Relaxed structures: I4/mcm W2B(101) on P63mc AlN(11-20)

4 cells of W2B(101) on 3 of AlN(11-20), with [010] along [1-100]; the film is strained by +2.1% and −3.1% in the plane and +0.5% along its normal. The learned potential PET-MAD placed the film on the substrate, for up to three pairs of terminations. DFT then relaxed up to 6 Å on each side of the interface, with the rest of the substrate held and the rest of the film rigid, and the same atoms of each slab alone.

The strained slab of I4/mcm W2B(101) alone (28 B and 56 W atoms), relaxed in r2SCAN+rVV10:
84
Lattice="0 5.3721 0 -14.9154 0 0 0 0 25.6" pbc="T T F"
W -11.076 0.354 7.271
W -3.618 0.355 7.271
B -13.388 1.288 7.29
B -5.931 1.288 7.29
W -14.805 3.041 7.271
W -7.347 3.041 7.271
B -9.66 3.974 7.29
B -2.202 3.974 7.29
W -8.077 0.291 7.692
W -0.619 0.291 7.692
W -11.806 2.977 7.692
W -4.348 2.977 7.692
W -9.479 2.211 8.802
W -2.021 2.211 8.802
W -13.208 4.897 8.802
W -5.75 4.897 8.802
B -11.676 1.308 9.27
B -4.218 1.308 9.27
B -7.947 3.994 9.27
B -0.49 3.994 9.27
W -13.936 2.182 9.479
W -6.478 2.182 9.479
W -10.207 4.869 9.479
W -2.749 4.869 9.479
W -7.979 0.406 10.704
W -0.522 0.406 10.704
W -11.708 3.093 10.704
W -4.251 3.093 10.704
B -10.21 1.299 10.936
B -2.752 1.299 10.936
B -13.938 3.985 10.936
B -6.481 3.985 10.935
W -12.388 0.37 11.285
W -4.93 0.37 11.285
W -8.659 3.057 11.285
W -1.201 3.057 11.285
W -13.846 2.202 12.514
W -6.388 2.202 12.514
W -10.117 4.888 12.514
W -2.659 4.888 12.514
B -8.596 1.298 12.801
B -1.139 1.298 12.801
B -12.325 3.984 12.801
B -4.867 3.984 12.801
W -10.806 2.205 13.086
W -3.349 2.205 13.086
W -14.535 4.891 13.086
W -7.078 4.891 13.086
W -12.275 0.391 14.32
W -4.818 0.391 14.32
W -8.547 3.077 14.32
W -1.089 3.077 14.32
B -14.486 1.306 14.632
B -7.028 1.306 14.632
B -10.757 3.992 14.632
B -3.3 3.992 14.632
W -9.237 0.409 14.886
W -1.779 0.409 14.886
W -12.966 3.095 14.886
W -5.508 3.095 14.886
W -10.71 2.199 16.12
W -3.252 2.199 16.12
W -14.439 4.885 16.12
W -6.981 4.885 16.12
B -12.928 1.321 16.35
B -5.47 1.321 16.35
B -9.199 4.007 16.35
B -1.741 4.007 16.35
W -7.698 2.194 16.799
W -0.241 2.194 16.799
W -11.427 4.88 16.799
W -3.97 4.88 16.799
W -9.149 0.335 17.95
W -1.691 0.335 17.95
W -12.878 3.021 17.95
W -5.42 3.021 17.95
B -11.333 1.294 18.29
B -3.875 1.294 18.29
B -7.604 3.98 18.29
B -0.146 3.98 18.29
W -13.53 0.289 18.351
W -6.072 0.289 18.351
W -9.801 2.975 18.351
W -2.343 2.975 18.351
